Relaxed structures: amorphous As27Ge6Ga5Te39.7S22.3

A learned potential made each cell by melting and quenching, and set its density. DFT then relaxed only the atoms.

A cell of the glass (As22Ga4Ge5S18Te32), relaxed in r2SCAN-D3:
81
Lattice="13.5159 0 0 0 13.5159 0 0 0 13.5159" pbc="T T T"
Te 5.658 5.355 0.016
S 4.216 0.785 0.234
As 12.956 12.049 0.576
As 3.092 12.448 0.693
Te 10.71 13.391 0.783
Te 7.669 6.82 1.239
S 0.75 9.417 1.242
S 1.096 13.457 1.278
S 12.206 3.242 1.39
Te 0.853 5.662 1.495
As 2.384 7.842 1.52
S 7.323 1.831 1.612
Te 6.268 11.194 1.857
Ga 5.132 1.574 2.173
As 10.312 4.03 2.313
Te 10.791 7.86 2.43
S 3.94 3.547 2.51
As 12.921 9.662 3.012
As 3.959 11.831 3.012
As 12.757 1.693 3.055
S 9.872 11.363 3.331
As 11.602 5.606 3.694
S 4.532 0.251 3.933
Ge 7.724 11.064 3.998
As 4.702 4.617 4.304
S 0.396 8.269 4.42
Te 1.184 2.609 4.63
Te 10.814 2.559 4.599
As 7.29 5.584 4.82
Ga 9.665 8.34 4.771
S 7.52 8.958 4.769
Te 13.485 12.297 4.93
S 4.242 7.797 4.979
As 2.797 6.073 5.076
Te 7.405 2.904 5.292
Ge 10.937 11.745 5.284
Te 7.3 13.149 5.576
Te 9.978 5.908 5.781
As 4.86 2.848 6.037
S 4.574 10.994 6.161
As 3.085 9.346 6.261
S 10.867 9.608 6.253
As 13.134 1.595 6.417
Ga 13.127 9.005 6.418
Te 9.649 13.137 7.071
S 2.83 5.559 7.305
Te 6.797 6.398 7.281
Te 0.459 11.162 7.58
Ge 4.885 4.693 7.691
Te 12.883 3.894 7.771
S 13.428 7.408 7.981
Te 7.35 10.051 8.194
Ga 5.16 11.512 8.338
Te 1.527 0.822 8.609
As 3.563 8.503 8.613
Te 5.06 0.586 8.923
As 1.181 8.788 9.275
Te 7.729 1.162 9.409
As 1.411 3.311 9.454
As 10.921 3.605 9.662
Te 10.931 8.821 9.687
S 3.744 10.46 9.744
Te 11.492 1.032 10.018
Te 5.037 4.118 10.235
Te 8.998 10.903 10.188
S 8.028 6.405 10.705
As 5.785 6.51 11.126
Te 1.335 6.833 11.126
Te 2.042 13.452 11.245
S 12.179 4.526 11.283
Te 13.422 11.709 11.499
As 0.191 2.808 11.598
As 7.752 0.121 11.813
Ge 9.962 1.095 12.162
Te 11.256 8.06 12.293
Te 9.147 3.54 12.471
Ge 8.678 7.638 12.457
Te 7.654 10.025 12.488
Te 3.15 8.293 12.577
As 6.889 2.238 12.953
Te 2.058 4.237 12.968

A cell of the glass (As22Ga4Ge5S18Te32), relaxed in r2SCAN-D3:
81
Lattice="13.5159 0 0 0 13.5159 0 0 0 13.5159" pbc="T T T"
As 12.53 2.353 0.056
Te 0.274 5.889 0.254
Te 4.338 9.373 0.283
As 4.953 6.855 0.801
As 8.043 12.942 0.933
S 12.374 0.47 1.236
Te 2.562 1.322 1.4
Te 7.451 6.857 1.479
S 11.077 7.299 1.463
Te 0.642 9.984 1.602
As 6.034 0.477 1.948
Te 6.826 3.062 1.991
Te 9.604 3.158 1.955
Te 3.609 3.912 1.969
Te 13.224 3.911 2.045
As 10.52 11.265 2.12
Te 7.952 10.698 2.343
Ge 11.77 9.23 2.441
Te 4.568 10.493 2.753
Ge 2.124 10.198 3.732
Te 10.123 1.639 4.208
Te 1.234 6.572 4.178
S 5.277 6.165 4.432
Ga 3.362 4.978 4.516
S 12.165 9.007 4.61
As 1.928 12.501 4.589
Te 12.766 12.657 4.701
Te 7.546 0.007 4.832
Te 10.656 5.539 4.791
S 8.458 8.458 4.946
As 5.773 1.982 5.252
Ge 10.497 7.936 5.641
As 0.143 1.401 5.676
Te 13.103 4.851 5.838
Te 1.938 8.656 5.843
Te 5.354 11.893 5.776
S 3.013 3.604 6.221
As 5.224 7.557 6.221
S 6.813 3.49 6.519
S 10.138 11.453 6.558
Te 11.438 2.334 6.781
S 2.056 11.964 6.756
As 4.567 0.564 6.946
As 7.628 7.488 6.866
As 12.338 11.197 6.921
Ga 4.853 4.087 7.554
As 1.244 0.39 7.721
S 10.895 8.145 7.801
S 4.72 6.316 8.081
S 7.361 9.319 8.149
Ga 9.52 9.976 8.194
Te 8.317 0.381 8.368
As 12.64 12.994 8.631
Te 9.365 4.795 8.659
As 5.805 0.395 9.047
Te 3.796 9.54 9.217
Te 4.647 2.63 9.74
Te 1.459 4.501 9.669
S 0.035 9.435 9.87
Te 12.681 3.055 9.968
Te 3.093 12.068 10.036
As 11.424 5.404 10.116
S 10.157 10.805 10.235
Ge 0.481 11.62 10.166
S 8.346 3.384 10.317
Ge 9.081 12.748 10.563
Te 1.974 8.43 10.904
As 7.52 6.858 11.027
S 10.469 0.651 11.583
Te 5.028 6.45 11.68
As 8.1 4.729 12.098
Te 6.993 12.125 12.175
S 0.369 12.349 12.253
Te 2.285 4.363 12.406
As 10.501 5.199 12.408
As 1.333 1.865 12.621
As 10.586 7.681 12.757
As 8.159 8.304 12.925
Ga 11.75 12.804 12.861
Te 4.681 0.344 13.165
S 10.624 10.93 13.42

A cell of the glass (As22Ga4Ge5S18Te32), relaxed in r2SCAN-D3:
81
Lattice="13.5159 0 0 0 13.5159 0 0 0 13.5159" pbc="T T T"
As 5.015 2.309 0.395
As 7.98 13.405 0.449
S 3.255 0.912 0.475
Te 9.955 6.012 0.605
S 0.539 6.711 0.805
As 2.211 8.043 1.303
As 7.415 8.796 1.309
Te 12.681 1.052 1.384
As 0.394 3.349 1.635
Te 4.231 4.214 2.123
Te 6.26 0.798 2.216
S 10.862 11.023 2.262
As 11.407 8.855 2.394
As 9.257 7.594 2.509
Te 1.087 10.156 2.519
Te 3.406 11.604 2.529
S 7.136 10.604 2.691
Te 11.898 3.81 3.297
Te 2.266 2.891 3.463
Te 7.924 4.407 3.575
Ge 9.098 11.133 3.589
Te 8.929 0.094 4.234
S 5.994 7.505 4.444
As 11.271 8.531 4.866
S 3.802 11.776 4.896
As 2.781 6.291 5.102
S 0.504 6.479 5.086
As 7.957 6.541 5.1
S 9.467 9.781 5.374
Te 12.94 12.341 5.376
Te 5.254 1.856 5.463
Te 13.057 2.771 5.611
As 5.872 11.242 5.686
As 7.551 3.055 5.81
As 13.204 9.719 5.836
Te 3.062 8.644 6.18
As 5.669 8.744 6.325
As 10.467 2.396 6.416
Ge 10.493 13.346 6.357
S 2.393 0.64 6.649
Ge 13.26 5.258 6.852
Te 10.667 5.67 7.212
Te 3.33 4.752 7.328
Te 7.158 5.179 7.294
As 0.533 13.303 7.635
S 5.137 11.866 7.715
Ga 5.672 0.597 7.767
Te 12.165 9.324 8.222
As 10.516 11.489 8.183
S 7.913 0.824 8.267
Ga 2.743 2.17 8.261
As 1.404 6.008 8.526
Te 10.694 3.394 8.816
S 11.564 13.097 9.183
S 4.707 2.001 9.291
S 0.731 2.347 9.306
Te 1.122 11.231 9.283
Te 8.526 10.737 9.685
Te 5.173 7.392 9.852
Te 8.812 7.271 10.128
Ge 8.191 13.294 10.22
Ge 0.975 4.345 10.28
S 5.048 9.717 10.504
Te 3.227 12.491 10.509
Te 7.962 4.779 11.027
S 1.631 8.13 11.114
Te 12.275 5.103 11.338
Te 10.298 0.866 11.39
As 2.259 1.14 11.964
Te 6.254 13.103 11.975
Te 2.779 4.116 12.08
As 4.401 6.719 12.236
Ga 13.292 7.379 12.247
S 11.868 9.111 12.213
Ga 9.892 8.088 12.414
As 4.738 9.209 12.702
Te 0.202 13.224 12.679
As 2.255 9.538 12.754
S 8.445 9.729 13.113
Te 8.762 2.269 13.247
Te 6.703 5.778 13.269

A cell of the glass (As22Ga4Ge5S18Te32), relaxed in r2SCAN-D3:
81
Lattice="13.5159 0 0 0 13.5159 0 0 0 13.5159" pbc="T T T"
S 5.871 12.638 0.133
Te 1.947 6.829 0.301
As 9.267 7.325 0.259
S 6.745 2.754 0.452
Te 12.728 3.228 0.57
Te 3.624 4.672 0.63
As 1.605 13.224 0.65
Te 7.005 6.188 0.863
As 8.023 9.389 0.871
Te 9.995 11.01 1.316
As 4.541 13.136 1.854
Te 11.019 6.544 1.977
S 4.032 10.91 2.019
Te 0.079 1.179 2.199
S 0.642 10.842 2.368
As 4.884 7.685 2.871
Te 9.031 3.411 3.023
As 0.766 7.414 3.215
Te 1.053 4.806 3.302
Te 7.218 9.004 3.393
S 6.147 13.361 3.523
As 2.527 10.904 3.72
As 12.68 11.911 3.799
Te 10.743 10.109 3.865
Ge 2.905 8.454 4.116
Te 5.121 5.501 4.209
S 2.753 0.726 4.365
As 10.933 4.366 4.459
Te 10.274 6.917 5.012
As 8.523 1.682 5.05
Ge 4.715 0.164 5.204
S 10.036 13.511 5.308
As 0.136 4.689 5.798
Te 13.331 7.404 5.815
S 13.302 1.796 5.922
Ga 1.373 0.204 6.128
Te 0.298 11.306 6.087
S 4.596 11.596 6.188
Ga 3.826 6.048 6.401
S 2.99 8.158 6.355
Te 9.824 3.297 6.733
Ga 11.384 1.057 6.796
Te 7.002 8.728 6.771
Te 5.618 1.948 6.868
Te 8.311 6.337 7.047
Te 2.302 4.072 7.105
Te 10.576 10.665 7.228
As 6.969 13.437 7.836
S 2.494 0.43 8.094
S 5.305 5.563 8.134
Ge 3.8 12.177 8.187
As 8.306 10.234 8.487
S 11.297 0.109 8.858
As 8.385 1.445 9.224
Te 12.253 9.686 9.236
S 2.892 10.382 9.18
Te 12.742 3.949 9.315
S 5.55 12.719 9.5
S 6.956 3.071 9.675
Te 1.794 7.118 9.732
As 9.32 8.353 9.797
Ge 4.367 6.503 9.884
As 5.617 8.634 10.211
Ge 12.294 1.413 10.399
Te 10.686 5.306 10.462
Te 4.738 2.139 10.72
As 0.756 13.468 10.72
S 7.473 7.613 10.974
As 1.066 5.032 11.055
Te 8.422 13.405 11.317
As 3.005 11.159 11.352
Te 10.652 9.972 11.455
As 4.829 4.665 11.773
S 1.075 10.321 12.182
Te 2.077 1.613 12.275
Te 10.84 1.763 12.547
As 7.26 4.4 12.518
Te 12.735 6.168 12.539
Te 4.612 9.344 12.474
Ga 6.446 1.015 12.583
As 13.394 12.206 12.687

A cell of the glass (As22Ga4Ge5S18Te33), relaxed in r2SCAN-D3:
82
Lattice="13.5827 0 0 0 13.5827 0 0 0 13.5827" pbc="T T T"
As 5.588 5.443 0.403
Te 10.241 2.921 0.492
Ge 12.77 6.11 0.788
Te 3.529 10.003 1.425
As 4.267 12.514 1.383
Te 10.346 5.422 1.585
Te 12.063 9.986 1.806
Te 6.852 12.304 2.033
As 2.207 3.889 2.06
Te 0.221 2.182 2.327
Te 1.102 6.209 2.591
S 8.384 8.102 2.623
Te 10.448 0.488 3.179
As 7.721 3.595 3.174
As 0.73 9.633 3.161
As 0.741 12.219 3.245
S 4.867 7.127 3.747
Te 5.462 2.198 3.764
Te 3.213 13.177 3.767
Ga 4.512 9.338 3.851
Ga 7.06 7.032 4.092
Ga 9.487 8.679 4.517
S 6.127 10.766 4.473
Te 11.618 7.152 4.555
S 10.057 10.85 4.604
As 9.067 2.105 4.665
S 7.767 5.026 4.862
As 7.121 0.586 5.077
As 2.443 5.704 5.34
S 2.781 9.886 5.279
S 13.495 12.379 5.299
Ge 12.163 0.723 5.36
As 13.166 9.057 5.372
Te 1.67 3.26 6.125
S 7.932 7.961 6.132
Ga 6.821 9.924 6.43
Ge 4.457 2.618 6.696
Te 0.497 6.789 6.846
Ge 10.144 11.28 6.764
Te 3.214 0.147 7.088
Te 4.35 5.988 7.129
S 10.827 13.364 7.068
S 6.778 1.293 7.27
As 3.124 9.044 7.297
S 8.113 11.318 7.7
As 5.599 12.969 7.849
As 10.641 5.972 8.045
S 5.128 9.8 8.003
S 11.257 9.785 8.025
As 10.964 2.65 8.16
Te 8.717 4.057 8.211
Te 1.207 10.868 8.282
As 1.741 3.625 8.814
S 12.19 4.48 8.75
As 2.354 6.043 8.851
As 9.456 8.852 9.119
Te 4.194 3.053 9.544
Te 0.02 13.27 9.78
S 10.683 7.093 9.959
As 5.655 0.126 10.266
Te 6.584 6.914 10.324
Te 0.931 9.414 10.548
Te 10.812 1.562 10.555
As 9.656 11.972 10.672
Te 5.416 9.462 10.979
Te 7.426 3.621 11.085
S 9.575 9.759 11.182
As 7.234 12.135 11.43
Te 3.917 12.322 11.541
As 10.018 3.84 11.651
Te 2.282 2.057 11.928
Te 0.096 11.857 12.071
S 13.443 4.862 12.641
Te 3.505 6.301 12.578
As 7.403 6.734 12.776
Te 10.4 12.571 13.119
S 6.101 3.39 13.228
Ge 1.99 4.32 13.22
Te 12.591 8.423 13.208
Te 13.483 1.282 13.266
Te 7.784 0.265 13.441
Te 6.54 9.124 13.514

A cell of the glass (As22Ga4Ge5S18Te32), relaxed in r2SCAN-D3:
81
Lattice="13.5159 0 0 0 13.5159 0 0 0 13.5159" pbc="T T T"
S 12.807 6.011 0.312
As 13.431 9.723 0.276
S 12.052 11.471 0.408
Ge 11.745 7.951 0.872
As 8.331 11.499 1.001
Te 6.352 7.531 1.105
Te 6.48 13.362 1.134
Te 13.357 2.771 1.318
As 1.819 0.102 1.575
As 6.344 10.045 1.775
Te 8.421 1.684 1.99
Te 3.113 11.432 2.34
Te 6.265 3.861 2.544
Te 2.197 7.601 2.468
Te 2.188 4.096 2.607
As 1.034 9.9 2.563
Te 3.606 1.637 2.719
Te 13.192 0.56 3.03
As 8.25 5.595 3.01
Te 10.385 3.983 3.238
Te 10.814 10.128 3.42
Te 11.109 7.398 3.544
Te 7.396 9.62 4.124
Te 4.45 5.389 4.246
As 7.57 1.251 4.579
S 8.927 12.923 4.61
S 0.2 12.066 5.222
As 7.713 5.609 5.447
As 5.112 9.819 5.433
Te 0.209 4.436 5.46
Ge 12.12 10.587 5.619
Te 9.072 3.217 5.668
S 11.564 1.312 6.132
S 4.449 3.862 6.095
Te 9.778 6.989 6.144
S 2.19 0.98 6.19
As 1.634 9.424 6.227
Te 5.017 12.318 6.237
S 12.996 8.677 6.335
Ga 2.265 3.198 6.48
Ge 10.086 13.233 6.479
Ga 0.109 0.336 6.749
Te 2.671 7.144 7.098
S 5.889 8.781 7.297
S 10.904 11.355 7.328
Te 12.284 4.834 7.85
Te 8.038 9.829 7.764
S 8.535 0.28 7.986
Ge 6.926 12.163 8.016
S 1.471 10.649 8.111
S 2.269 3.473 8.824
Te 5.472 1.837 9.119
As 3.399 10.184 9.172
Ga 13.474 3.071 9.266
Te 13.279 0.464 9.353
As 2.825 1.313 9.436
S 8.583 6.754 9.512
As 8.612 3.479 9.588
As 3.075 7.695 9.599
Te 5.945 12.928 10.318
As 10.06 5.307 10.503
As 5.665 5.417 10.48
Te 0.583 7.474 10.472
S 11.827 10.552 10.453
Te 9.588 1.351 10.699
Te 5.84 9.22 11.167
Ge 0.241 9.912 11.295
Te 2.465 11.294 11.33
S 13.339 3.719 11.438
As 7.299 7.026 11.37
As 7.031 3.637 11.516
Te 3.007 1.839 12.054
As 0.37 1.748 12.318
S 8.648 11.549 12.3
Ga 10.641 10.507 12.397
Te 3.905 5.574 12.468
As 8.881 4.995 12.703
Te 10.206 2.731 13.056
As 4.333 8.155 13.074
S 10.037 8.387 13.079
As 1.221 6.963 13.357
